Relaxed structures from a DFT study of Ni on Al's site in AlN (P63mc)

They can include metastable forms and reference structures, such as a clean host or a free molecule. Learned potentials proposed many of the starting structures, and made any amorphous part.

A periodic cell (Al149N150Ni, net moment 3 μB), relaxed in HSE06:
300
Lattice="15.5237 0 0 -7.7618 13.4439 0 0 0 14.9044" pbc="T T T"
Al 0.002 1.794 0
Al 3.104 1.793 0
Al 6.207 1.794 0
Al 9.305 1.796 0.004
Al 12.427 1.796 0.004
Al -1.552 4.483 0
Al 1.552 4.481 0
Al 4.656 4.481 0
Al 7.76 4.483 0
Al 10.866 4.481 -0.001
Al -3.105 7.17 -0.001
Al -0.001 7.169 0
Al 3.104 7.168 0
Al 6.209 7.169 0
Al 9.314 7.17 -0.001
Al -4.658 9.859 -0.001
Al -1.552 9.859 -0.001
Al 1.553 9.85 0.004
Al 4.655 9.85 0.004
Al 7.761 9.86 -0.001
Al -6.208 12.548 0
Al -3.107 12.548 0
Al -0.007 12.553 0.004
Al 6.216 12.553 0.004
N 0 1.793 1.898
N 3.104 1.793 1.898
N 6.208 1.793 1.898
N 9.311 1.795 1.9
N 12.421 1.795 1.9
N -1.552 4.482 1.898
N 1.552 4.481 1.898
N 4.656 4.481 1.898
N 7.76 4.482 1.898
N 10.866 4.482 1.898
N -3.105 7.17 1.898
N -0.001 7.169 1.898
N 3.104 7.17 1.898
N 6.209 7.169 1.898
N 9.314 7.17 1.898
N -4.658 9.859 1.898
N -1.553 9.859 1.898
N 1.551 9.856 1.9
N 4.657 9.856 1.9
N 7.761 9.859 1.898
N -6.209 12.548 1.898
N -3.106 12.548 1.898
N -0.004 12.549 1.9
N 3.104 12.548 1.942
N 6.212 12.549 1.9
Al 1.552 0.897 2.484
Al 4.656 0.897 2.484
Al 7.76 0.897 2.486
Al 10.866 0.905 2.485
Al 13.972 0.897 2.486
Al 0 3.586 2.484
Al 3.104 3.585 2.484
Al 6.208 3.586 2.484
Al 9.313 3.587 2.485
Al 12.419 3.587 2.485
Al -1.553 6.274 2.484
Al 1.552 6.274 2.484
Al 4.656 6.274 2.484
Al 7.761 6.274 2.484
Al 10.866 6.274 2.483
Al -3.106 8.963 2.483
Al -0.002 8.961 2.485
Al 3.104 8.962 2.486
Al 6.21 8.961 2.485
Al 9.314 8.963 2.483
Al 1.544 11.647 2.485
Al 4.664 11.647 2.485
Al -4.658 11.652 2.484
Al -1.555 11.651 2.485
Al 7.763 11.651 2.485
N 1.552 0.897 4.382
N 4.656 0.897 4.382
N 7.761 0.897 4.383
N 10.866 0.9 4.384
N 13.971 0.897 4.383
N 0 3.586 4.382
N 3.104 3.585 4.382
N 6.209 3.586 4.382
N 9.313 3.586 4.382
N 12.419 3.586 4.382
N -1.553 6.274 4.382
N 1.552 6.274 4.382
N 4.657 6.274 4.382
N 7.761 6.274 4.382
N 10.866 6.274 4.382
N -3.106 8.963 4.382
N -0.001 8.962 4.382
N 3.104 8.962 4.383
N 6.21 8.962 4.382
N 9.314 8.963 4.382
N -4.658 11.651 4.382
N -1.554 11.651 4.382
N 1.549 11.65 4.384
N 4.659 11.65 4.384
N 7.762 11.651 4.382
Al 0 1.793 4.968
Al 3.104 1.793 4.968
Al 6.208 1.793 4.968
Al 9.313 1.794 4.969
Al 12.419 1.794 4.969
Al -1.553 4.482 4.968
Al 1.552 4.482 4.968
Al 4.656 4.482 4.968
Al 7.761 4.482 4.968
Al 10.866 4.482 4.968
Al -3.105 7.17 4.968
Al -0.001 7.17 4.968
Al 3.104 7.17 4.968
Al 6.209 7.17 4.968
Al 9.314 7.17 4.968
Al -4.658 9.859 4.968
Al -1.554 9.859 4.968
Al 1.551 9.858 4.969
Al 4.657 9.858 4.969
Al 7.762 9.859 4.968
Al -6.21 12.548 4.968
Al -3.106 12.548 4.968
Al -0.002 12.548 4.969
Al 3.104 12.548 4.963
Al 6.21 12.548 4.969
N 0 1.793 6.866
N 3.104 1.793 6.866
N 6.208 1.793 6.866
N 9.313 1.793 6.866
N 12.419 1.794 6.866
N -1.553 4.482 6.866
N 1.552 4.482 6.866
N 4.656 4.482 6.866
N 7.761 4.482 6.866
N 10.866 4.482 6.866
N -3.105 7.17 6.866
N -0.001 7.17 6.866
N 3.104 7.17 6.866
N 6.209 7.17 6.866
N 9.314 7.17 6.866
N -4.658 9.859 6.866
N -1.553 9.859 6.866
N 1.551 9.858 6.866
N 4.657 9.858 6.866
N 7.762 9.859 6.866
N -6.21 12.548 6.866
N -3.106 12.548 6.866
N -0.002 12.548 6.866
N 3.104 12.548 6.863
N 6.21 12.548 6.866
Al 10.866 0.897 7.449
Al 1.552 11.652 7.449
Al 4.657 11.652 7.449
Al 1.552 0.897 7.452
Al 4.656 0.897 7.452
Al 7.761 0.897 7.451
Al 13.971 0.897 7.451
Al 0 3.585 7.452
Al 3.104 3.585 7.452
Al 6.209 3.586 7.452
Al 9.314 3.586 7.452
Al 12.418 3.586 7.452
Al -1.553 6.274 7.452
Al 1.552 6.274 7.452
Al 4.657 6.274 7.452
Al 7.761 6.274 7.452
Al 10.866 6.274 7.452
Al -3.105 8.963 7.452
Al -0.001 8.962 7.452
Al 3.104 8.962 7.451
Al 6.209 8.962 7.452
Al 9.314 8.963 7.452
Al -4.658 11.652 7.452
Al -1.554 11.651 7.452
Al 7.762 11.651 7.452
N 1.552 0.897 9.35
N 4.656 0.897 9.35
N 7.76 0.897 9.348
N 10.866 0.897 9.347
N 13.971 0.897 9.348
N -0.001 3.585 9.35
N 3.104 3.585 9.35
N 6.209 3.585 9.35
N 9.314 3.586 9.349
N 12.418 3.586 9.349
N 1.552 6.274 9.35
N 4.657 6.274 9.35
N -0.001 8.962 9.349
N 3.104 8.962 9.348
N 6.21 8.962 9.349
N -1.554 11.651 9.349
N 1.551 11.651 9.347
N 4.657 11.651 9.347
N 7.762 11.651 9.349
N -1.553 6.274 9.35
N 7.761 6.274 9.35
N 10.866 6.274 9.35
N -3.105 8.963 9.35
N 9.314 8.963 9.35
N -4.658 11.652 9.35
Al 0 1.793 9.936
Al 3.104 1.793 9.936
Al 6.209 1.793 9.936
Al 9.313 1.793 9.933
Al 12.419 1.793 9.933
Al -1.553 4.482 9.936
Al 1.552 4.482 9.936
Al 4.656 4.482 9.936
Al 7.761 4.482 9.936
Al 10.866 4.482 9.936
Al -3.105 7.17 9.936
Al -0.001 7.17 9.936
Al 3.104 7.17 9.936
Al 6.209 7.17 9.936
Al 9.314 7.17 9.936
Al -4.658 9.859 9.936
Al -1.553 9.859 9.936
Al 1.552 9.858 9.933
Al 4.656 9.858 9.933
Al 7.761 9.859 9.936
Al -6.21 12.548 9.936
Al -3.105 12.548 9.936
Al -0.001 12.548 9.933
Al 3.104 12.548 9.93
Al 6.21 12.548 9.933
N 0 1.793 11.834
N 3.104 1.793 11.834
N 6.208 1.793 11.834
N 9.312 1.793 11.83
N 12.42 1.793 11.83
N -1.553 4.482 11.834
N 1.552 4.482 11.834
N 4.656 4.482 11.834
N 7.761 4.482 11.834
N 10.866 4.481 11.834
N -3.105 7.17 11.834
N -0.001 7.17 11.834
N 3.104 7.17 11.834
N 6.209 7.17 11.834
N 9.314 7.17 11.834
N -4.658 9.859 11.834
N -1.553 9.859 11.834
N 1.552 9.857 11.83
N 4.656 9.857 11.83
N 7.761 9.859 11.834
N -6.21 12.548 11.834
N -3.105 12.548 11.834
N -0.002 12.549 11.83
N 3.104 12.548 11.828
N 6.21 12.549 11.83
Al 1.552 0.897 12.42
Al 4.656 0.897 12.42
Al 7.761 0.897 12.419
Al 10.866 0.896 12.411
Al 13.971 0.897 12.419
Al -0.001 3.585 12.42
Al 3.104 3.585 12.42
Al 6.209 3.585 12.42
Al 9.313 3.584 12.42
Al 12.419 3.584 12.42
Al -1.553 6.274 12.42
Al 1.552 6.274 12.42
Al 4.657 6.274 12.42
Al 7.761 6.274 12.42
Al 10.866 6.274 12.42
Al -3.105 8.963 12.42
Al 0 8.963 12.42
Al 3.104 8.963 12.419
Al 6.208 8.963 12.42
Al 9.313 8.963 12.42
Al -4.658 11.652 12.42
Al -1.552 11.652 12.42
Al 1.552 11.652 12.411
Al 4.656 11.652 12.411
Al 7.761 11.652 12.42
N 1.553 0.897 14.318
N 4.656 0.897 14.318
N 7.758 0.898 14.318
N 10.866 0.936 14.304
N 13.974 0.898 14.318
N 0 3.586 14.318
N 3.104 3.585 14.318
N 6.208 3.586 14.318
N 9.311 3.588 14.318
N 12.421 3.588 14.318
N -1.553 6.274 14.318
N 1.552 6.273 14.318
N 4.657 6.273 14.318
N 7.761 6.274 14.318
N 10.866 6.274 14.318
N -3.105 8.963 14.318
N -0.002 8.96 14.318
N 3.104 8.959 14.318
N 6.21 8.96 14.318
N 9.313 8.963 14.318
N 1.517 11.632 14.304
N 4.691 11.632 14.304
N -4.658 11.651 14.318
N -1.556 11.652 14.318
N 7.764 11.652 14.318
Ni 3.104 12.548 14.903

A periodic cell (Al149N150Ni, charge -1, net moment 2 μB), relaxed in HSE06:
300
Lattice="15.5237 0 0 -7.7618 13.4439 0 0 0 14.9044" pbc="T T T"
Al -0.001 1.794 0.001
Al 3.103 1.794 0.001
Al 6.208 1.793 0.002
Al 9.314 1.793 0.002
Al 12.419 1.794 0.001
Al 4.654 4.482 0.003
Al 7.761 4.482 0.003
Al 10.868 4.483 0.003
Al -0.001 7.172 0.008
Al 6.207 7.17 0.001
Al 9.315 7.17 0.001
Al -4.656 9.858 0.001
Al 4.654 9.858 0.001
Al 7.761 9.858 0.002
Al -6.21 12.548 0.002
Al -3.105 12.548 0.001
Al -0.001 12.547 0.002
Al 3.103 12.548 0.001
Al 6.208 12.548 0.002
N -0.001 1.789 1.897
N 3.103 1.791 1.897
N 6.208 1.794 1.9
N 9.314 1.794 1.9
N 12.419 1.792 1.897
N -1.551 4.474 1.883
N 1.55 4.473 1.883
N 4.655 4.482 1.9
N 7.761 4.482 1.9
N 10.868 4.482 1.9
N -3.109 7.173 1.886
N 0 7.175 1.903
N 3.108 7.173 1.886
N 6.21 7.17 1.897
N 9.313 7.17 1.897
N -4.659 9.86 1.898
N -1.562 9.866 1.881
N 1.56 9.866 1.882
N 4.657 9.86 1.898
N 7.761 9.858 1.899
N -6.211 12.547 1.898
N -0.001 12.549 1.899
N 6.209 12.547 1.898
N -3.108 12.55 1.896
N 3.106 12.55 1.896
Al 1.551 0.897 2.486
Al 4.655 0.897 2.486
Al 7.761 0.896 2.487
Al 10.868 0.897 2.487
Al 13.971 0.897 2.486
Al -0.001 3.588 2.485
Al 3.098 3.587 2.49
Al 6.207 3.587 2.488
Al 9.316 3.587 2.488
Al 12.425 3.587 2.49
Al -1.556 6.269 2.501
Al 1.555 6.268 2.5
Al 4.652 6.277 2.489
Al 7.761 6.275 2.487
Al 10.871 6.277 2.489
Al -3.101 8.961 2.485
Al -0.001 8.979 2.493
Al 3.099 8.961 2.485
Al 6.207 8.962 2.486
Al 9.315 8.962 2.486
Al -1.555 11.65 2.489
Al 1.553 11.65 2.489
Al -4.657 11.651 2.486
Al 4.655 11.651 2.486
Al 7.761 11.651 2.485
N -0.002 9.118 4.343
N 1.551 0.891 4.384
N 4.654 0.899 4.383
N 7.761 0.902 4.384
N 10.868 0.899 4.384
N 13.971 0.891 4.384
N -0.001 3.573 4.381
N 3.111 3.565 4.385
N 6.21 3.586 4.384
N 9.313 3.586 4.384
N 12.412 3.567 4.385
N -1.641 6.21 4.355
N 1.642 6.206 4.355
N 4.673 6.276 4.384
N 7.761 6.275 4.384
N 10.85 6.276 4.384
N -3.107 8.966 4.382
N 3.105 8.965 4.382
N 6.21 8.964 4.384
N 9.312 8.964 4.384
N -4.661 11.652 4.384
N -1.569 11.679 4.384
N 1.567 11.678 4.384
N 4.659 11.652 4.384
N 7.761 11.65 4.383
Ni 0.002 7.199 4.949
Al -0.001 1.792 4.969
Al 3.103 1.789 4.971
Al 6.207 1.794 4.968
Al 9.315 1.794 4.968
Al 12.419 1.79 4.971
Al -1.552 4.484 4.969
Al 1.552 4.482 4.97
Al 4.65 4.483 4.966
Al 7.761 4.483 4.968
Al 10.873 4.484 4.966
Al -3.098 7.162 4.966
Al 3.098 7.16 4.966
Al 6.211 7.171 4.97
Al 9.312 7.171 4.97
Al -4.654 9.857 4.968
Al -1.551 9.876 4.968
Al 1.548 9.876 4.967
Al 4.652 9.856 4.968
Al 7.761 9.859 4.969
Al -6.211 12.546 4.97
Al -0.001 12.547 4.965
Al 6.209 12.546 4.97
Al -3.111 12.555 4.971
Al 3.11 12.555 4.971
N -0.001 1.789 6.869
N 3.104 1.789 6.871
N 6.208 1.793 6.868
N 9.314 1.794 6.868
N 12.418 1.789 6.87
N -1.555 4.473 6.873
N 1.554 4.472 6.873
N 4.657 4.481 6.867
N 7.761 4.482 6.868
N 10.865 4.481 6.867
N -3.11 7.171 6.87
N 3.109 7.17 6.87
N 6.211 7.171 6.87
N 9.311 7.171 6.869
N -4.659 9.859 6.868
N -1.558 9.868 6.871
N 1.556 9.868 6.871
N 4.657 9.859 6.868
N 7.761 9.859 6.868
N -6.211 12.546 6.869
N 6.209 12.546 6.869
N -3.109 12.551 6.871
N -0.001 12.551 6.867
N 3.107 12.551 6.871
N 0 7.17 6.977
Al -1.543 6.276 7.445
Al 1.542 6.275 7.446
Al 4.654 6.275 7.45
Al 10.869 6.275 7.45
Al -3.1 8.96 7.449
Al -0.001 8.956 7.448
Al 3.098 8.96 7.449
Al 1.551 0.896 7.453
Al 4.656 0.897 7.454
Al 7.761 0.897 7.451
Al 10.866 0.897 7.454
Al 13.971 0.896 7.453
Al -0.001 3.588 7.451
Al 3.102 3.585 7.451
Al 6.208 3.587 7.451
Al 9.315 3.587 7.451
Al 12.42 3.585 7.451
Al 7.761 6.274 7.453
Al 6.207 8.962 7.452
Al 9.315 8.962 7.452
Al -4.658 11.65 7.453
Al -1.554 11.652 7.451
Al 1.552 11.652 7.451
Al 4.656 11.65 7.453
Al 7.761 11.651 7.453
N 1.552 0.894 9.352
N 4.657 0.897 9.353
N 7.761 0.899 9.351
N 10.865 0.897 9.353
N 13.97 0.894 9.352
N -0.001 3.582 9.354
N 3.108 3.581 9.352
N 6.21 3.585 9.351
N 9.312 3.585 9.351
N 12.415 3.581 9.352
N -1.566 6.266 9.36
N 1.565 6.266 9.36
N 4.661 6.273 9.351
N 7.761 6.274 9.352
N 10.862 6.273 9.351
N -3.107 8.964 9.352
N -0.001 8.978 9.36
N 3.105 8.964 9.351
N 6.21 8.963 9.351
N 9.312 8.963 9.351
N -4.659 11.652 9.352
N -1.555 11.657 9.352
N 1.553 11.657 9.352
N 4.657 11.652 9.352
N 7.761 11.651 9.352
Al -0.001 1.793 9.935
Al 3.104 1.792 9.936
Al 6.209 1.794 9.936
Al 9.313 1.794 9.936
Al 12.418 1.793 9.936
Al -1.555 4.481 9.934
Al 1.553 4.481 9.934
Al 4.656 4.482 9.935
Al 7.761 4.481 9.936
Al 10.866 4.482 9.934
Al -3.106 7.168 9.934
Al -0.001 7.17 9.905
Al 3.104 7.168 9.934
Al 6.209 7.17 9.936
Al 9.314 7.17 9.936
Al -4.657 9.858 9.935
Al -1.552 9.861 9.934
Al 1.551 9.861 9.934
Al 4.655 9.858 9.935
Al 7.761 9.858 9.937
Al -6.21 12.547 9.937
Al -3.106 12.549 9.936
Al -0.001 12.549 9.935
Al 3.104 12.549 9.936
Al 6.209 12.547 9.937
N -0.001 1.789 11.833
N 3.104 1.791 11.834
N 6.209 1.793 11.835
N 9.313 1.793 11.835
N 12.418 1.791 11.834
N -1.554 4.478 11.834
N 1.553 4.478 11.834
N 4.658 4.481 11.833
N 7.761 4.481 11.835
N 10.865 4.481 11.833
N -3.109 7.171 11.833
N -0.001 7.171 11.818
N 3.107 7.171 11.833
N 6.21 7.171 11.834
N 9.312 7.171 11.834
N -4.66 9.86 11.833
N -1.556 9.862 11.834
N 1.554 9.862 11.834
N 4.658 9.86 11.833
N 7.761 9.859 11.835
N -6.211 12.547 11.835
N -3.107 12.549 11.834
N 3.105 12.549 11.834
N 6.209 12.547 11.835
N -0.001 12.55 11.833
Al 1.551 0.896 12.421
Al 4.656 0.897 12.421
Al 7.761 0.897 12.422
Al 10.866 0.897 12.421
Al 13.971 0.896 12.421
Al -0.001 3.584 12.416
Al 3.104 3.586 12.419
Al 6.208 3.586 12.422
Al 9.314 3.586 12.422
Al 12.418 3.586 12.419
Al -1.55 6.276 12.411
Al 1.548 6.276 12.411
Al 4.656 6.274 12.419
Al 7.761 6.274 12.421
Al 10.867 6.274 12.419
Al -3.106 8.963 12.417
Al -0.001 8.959 12.41
Al 3.104 8.963 12.417
Al 6.208 8.963 12.421
Al 9.314 8.963 12.421
Al -4.658 11.651 12.421
Al -1.553 11.652 12.419
Al 1.551 11.652 12.419
Al 4.656 11.651 12.421
Al 7.761 11.651 12.421
N 1.552 0.896 14.318
N 4.656 0.897 14.318
N 7.761 0.898 14.32
N 10.866 0.897 14.318
N 13.97 0.896 14.318
N -0.001 3.582 14.31
N 3.106 3.584 14.314
N 6.209 3.586 14.32
N 9.314 3.586 14.32
N 12.417 3.585 14.315
N -1.551 6.275 14.31
N 1.55 6.275 14.31
N 4.658 6.273 14.316
N 7.761 6.274 14.318
N 10.865 6.273 14.315
N -3.108 8.964 14.311
N -0.001 8.963 14.309
N 3.106 8.964 14.311
N 6.209 8.963 14.318
N 9.313 8.963 14.318
N -4.658 11.652 14.318
N -1.553 11.655 14.314
N 1.551 11.655 14.314
N 4.657 11.652 14.318
N 7.761 11.651 14.319
Al -1.551 4.483 14.9
Al 1.55 4.482 14.9
Al -3.103 7.171 14.901
Al 3.101 7.17 14.901
Al -1.554 9.859 14.898
Al 1.552 9.859 14.899

A periodic cell (Al149N150Ni, charge -2, net moment 1 μB), relaxed in HSE06:
300
Lattice="15.5237 0 0 -7.7618 13.4439 0 0 0 14.9044" pbc="T T T"
Al -0.005 1.79 0
Al 3.104 1.795 0.003
Al 6.214 1.79 0
Al -1.549 4.483 0.004
Al 1.553 4.481 0.003
Al 4.656 4.481 0.003
Al 7.758 4.483 0.004
Al -3.103 7.169 0
Al 0.001 7.167 0.004
Al 3.104 7.177 0
Al 6.208 7.167 0.004
Al 9.312 7.169 0
Al -4.657 9.862 0
Al -6.207 12.551 0.004
Al -3.107 12.55 0.004
Ni 3.104 12.548 0.083
N 0.002 1.795 1.902
N 3.104 1.795 1.903
N 6.207 1.795 1.902
N 9.307 1.803 1.908
N 12.426 1.803 1.908
N -1.547 4.486 1.905
N 1.554 4.481 1.903
N 4.655 4.481 1.903
N 7.756 4.486 1.905
N 10.866 4.484 1.901
N -3.105 7.17 1.901
N -0.001 7.164 1.905
N 3.104 7.168 1.902
N 6.21 7.164 1.905
N 9.314 7.17 1.901
N 1.547 9.848 1.908
N 4.662 9.848 1.908
N -4.657 9.86 1.901
N -1.555 9.858 1.901
N 7.764 9.858 1.901
N -0.013 12.549 1.908
N 6.222 12.549 1.908
N -6.204 12.551 1.905
N -3.111 12.551 1.905
N 3.104 12.548 2.143
Al 1.55 0.897 2.484
Al 4.659 0.897 2.484
Al 7.771 0.892 2.48
Al 10.866 0.888 2.476
Al 13.962 0.892 2.48
Al -0.001 3.584 2.484
Al 3.104 3.586 2.486
Al 6.21 3.584 2.484
Al 9.313 3.582 2.48
Al 12.42 3.582 2.48
Al -1.552 6.274 2.486
Al 1.553 6.276 2.484
Al 4.656 6.276 2.484
Al 7.761 6.274 2.486
Al 10.866 6.272 2.481
Al -3.103 8.964 2.481
Al 0.003 8.964 2.48
Al 3.104 8.974 2.48
Al 6.206 8.964 2.48
Al 9.312 8.964 2.481
Al -4.657 11.653 2.486
Al -1.55 11.654 2.48
Al 1.56 11.657 2.476
Al 4.649 11.657 2.476
Al 7.759 11.654 2.479
N 1.554 0.898 4.385
N 4.655 0.898 4.385
N 7.758 0.899 4.386
N 10.866 0.933 4.403
N 13.975 0.899 4.386
N 0.002 3.587 4.385
N 3.104 3.586 4.386
N 6.207 3.587 4.385
N 9.31 3.596 4.383
N 12.422 3.596 4.383
N -1.554 6.275 4.386
N 1.552 6.272 4.385
N 4.657 6.272 4.385
N 7.763 6.275 4.386
N 10.866 6.277 4.383
N -3.107 8.962 4.383
N -0.007 8.955 4.383
N 3.104 8.959 4.386
N 6.216 8.955 4.383
N 9.316 8.962 4.383
N -1.563 11.65 4.383
N 1.521 11.634 4.403
N 4.688 11.634 4.403
N 7.772 11.65 4.383
N -4.657 11.65 4.386
Al 3.104 12.548 4.886
Al -0.002 1.792 4.965
Al 3.104 1.793 4.969
Al 6.21 1.792 4.965
Al 9.314 1.798 4.964
Al 12.418 1.798 4.964
Al -1.553 4.483 4.967
Al 1.552 4.482 4.969
Al 4.657 4.482 4.969
Al 7.762 4.483 4.967
Al 10.866 4.482 4.964
Al -3.106 7.171 4.968
Al -0.001 7.17 4.967
Al 3.104 7.172 4.965
Al 6.21 7.17 4.967
Al 9.315 7.171 4.968
Al -4.657 9.859 4.968
Al -1.553 9.859 4.964
Al 1.547 9.857 4.964
Al 4.662 9.857 4.964
Al 7.762 9.859 4.964
Al -6.209 12.548 4.967
Al -3.106 12.548 4.967
Al -0.005 12.545 4.964
Al 6.214 12.545 4.964
N 3.104 12.548 6.826
N 0.005 1.796 6.864
N 3.104 1.794 6.868
N 6.204 1.796 6.864
N 9.308 1.799 6.864
N 12.425 1.799 6.864
N -1.551 4.484 6.866
N 1.553 4.481 6.868
N 4.656 4.481 6.868
N 7.76 4.484 6.866
N 10.866 4.485 6.863
N -3.106 7.171 6.868
N -0.001 7.168 6.866
N 3.104 7.165 6.864
N 6.21 7.168 6.866
N 9.315 7.171 6.868
N -4.657 9.859 6.868
N -1.555 9.858 6.863
N 1.55 9.851 6.864
N 4.659 9.851 6.864
N 7.764 9.858 6.863
N -6.207 12.549 6.866
N -3.108 12.549 6.866
N -0.009 12.551 6.864
N 6.218 12.551 6.864
Al 7.76 0.898 7.445
Al 10.866 0.889 7.425
Al 13.972 0.898 7.445
Al 3.104 8.962 7.445
Al 1.559 11.656 7.425
Al 4.65 11.656 7.425
Al 1.552 0.897 7.453
Al 4.657 0.897 7.453
Al -0.001 3.585 7.453
Al 3.104 3.586 7.455
Al 6.21 3.585 7.453
Al 9.314 3.586 7.45
Al 12.418 3.586 7.45
Al -1.552 6.274 7.455
Al 1.552 6.275 7.453
Al 4.657 6.275 7.453
Al 7.761 6.274 7.455
Al 10.866 6.273 7.456
Al -3.104 8.964 7.456
Al -0.001 8.963 7.45
Al 6.209 8.963 7.45
Al 9.313 8.964 7.456
Al -4.657 11.652 7.455
Al -1.552 11.652 7.45
Al 7.761 11.652 7.45
N 1.553 0.897 9.35
N 4.656 0.897 9.35
N 7.757 0.899 9.335
N 10.866 0.896 9.325
N 13.976 0.899 9.335
N 0 3.586 9.35
N 6.209 3.586 9.35
N 9.314 3.59 9.344
N 12.418 3.59 9.344
N 1.552 6.274 9.35
N 4.657 6.274 9.35
N -0.004 8.961 9.344
N 3.104 8.958 9.335
N 6.213 8.961 9.344
N -1.556 11.649 9.344
N 7.765 11.649 9.344
N 1.553 11.652 9.325
N 4.656 11.652 9.325
N 3.104 3.586 9.352
N -1.553 6.275 9.352
N 7.762 6.275 9.352
N 10.866 6.274 9.354
N -3.105 8.963 9.354
N 9.314 8.963 9.354
N -4.657 11.652 9.352
Al -0.004 1.791 9.938
Al 3.104 1.792 9.94
Al 6.213 1.791 9.938
Al 9.316 1.789 9.926
Al 12.417 1.789 9.926
Al -1.555 4.48 9.941
Al 1.551 4.483 9.94
Al 4.658 4.483 9.94
Al 7.764 4.48 9.941
Al 10.866 4.477 9.943
Al -3.105 7.17 9.943
Al 0 7.174 9.941
Al 3.104 7.175 9.938
Al 6.209 7.174 9.941
Al 9.314 7.17 9.943
Al -4.657 9.86 9.943
Al -1.549 9.862 9.943
Al 1.555 9.863 9.926
Al 4.654 9.863 9.926
Al 7.758 9.862 9.943
Al -6.213 12.547 9.941
Al -3.102 12.547 9.941
Al 0.004 12.549 9.926
Al 3.104 12.548 9.935
Al 6.205 12.549 9.926
N 0.003 1.795 11.832
N 3.104 1.793 11.836
N 6.205 1.795 11.832
N 9.304 1.796 11.807
N 12.429 1.796 11.807
N -1.552 4.482 11.835
N 1.552 4.482 11.836
N 4.657 4.482 11.836
N 7.761 4.482 11.835
N 10.866 4.479 11.839
N -3.105 7.171 11.839
N 0 7.17 11.835
N 3.104 7.166 11.832
N 6.209 7.17 11.835
N 9.314 7.171 11.839
N 1.555 9.849 11.807
N 4.654 9.849 11.807
N -4.657 9.859 11.839
N -1.55 9.861 11.839
N 7.759 9.861 11.839
N -6.209 12.548 11.835
N -3.106 12.548 11.835
N 3.104 12.548 11.819
N -0.008 12.556 11.807
N 6.217 12.556 11.807
Al 1.55 0.896 12.424
Al 4.659 0.896 12.424
Al 7.769 0.892 12.419
Al 10.866 0.898 12.442
Al 13.963 0.892 12.419
Al -0.002 3.584 12.424
Al 3.104 3.586 12.423
Al 6.211 3.584 12.424
Al 9.314 3.571 12.434
Al 12.419 3.571 12.434
Al -1.55 6.273 12.427
Al 1.553 6.277 12.424
Al 4.656 6.277 12.424
Al 7.759 6.273 12.427
Al 10.866 6.269 12.428
Al -3.1 8.966 12.428
Al 0.013 8.971 12.434
Al 3.104 8.972 12.419
Al 6.196 8.971 12.434
Al 9.309 8.966 12.428
Al -4.657 11.654 12.427
Al -1.54 11.659 12.434
Al 1.551 11.651 12.442
Al 4.658 11.651 12.442
Al 7.749 11.659 12.434
N 1.557 0.902 14.322
N 4.652 0.902 14.322
N 7.749 0.904 14.313
N 13.984 0.904 14.313
N 10.866 1.072 14.258
N 0.006 3.588 14.322
N 3.104 3.586 14.321
N 6.203 3.588 14.322
N 9.293 3.605 14.326
N 12.44 3.605 14.326
N -1.551 6.273 14.322
N 1.554 6.268 14.322
N 4.655 6.268 14.322
N 7.759 6.273 14.323
N 10.866 6.274 14.324
N -0.006 8.935 14.326
N 3.104 8.948 14.313
N 6.215 8.936 14.326
N -3.105 8.963 14.324
N 9.314 8.963 14.324
N 1.4 11.564 14.258
N 4.809 11.564 14.258
N -4.657 11.654 14.323
N -1.58 11.66 14.326
N 7.789 11.66 14.326
Al 9.33 1.773 14.902
Al 12.403 1.773 14.902
Al 10.866 4.466 14.9
Al -1.538 9.868 14.9
Al 1.562 9.883 14.902
Al 4.647 9.883 14.902
Al 7.747 9.868 14.9
Al 0.025 12.544 14.902
Al 6.184 12.544 14.902
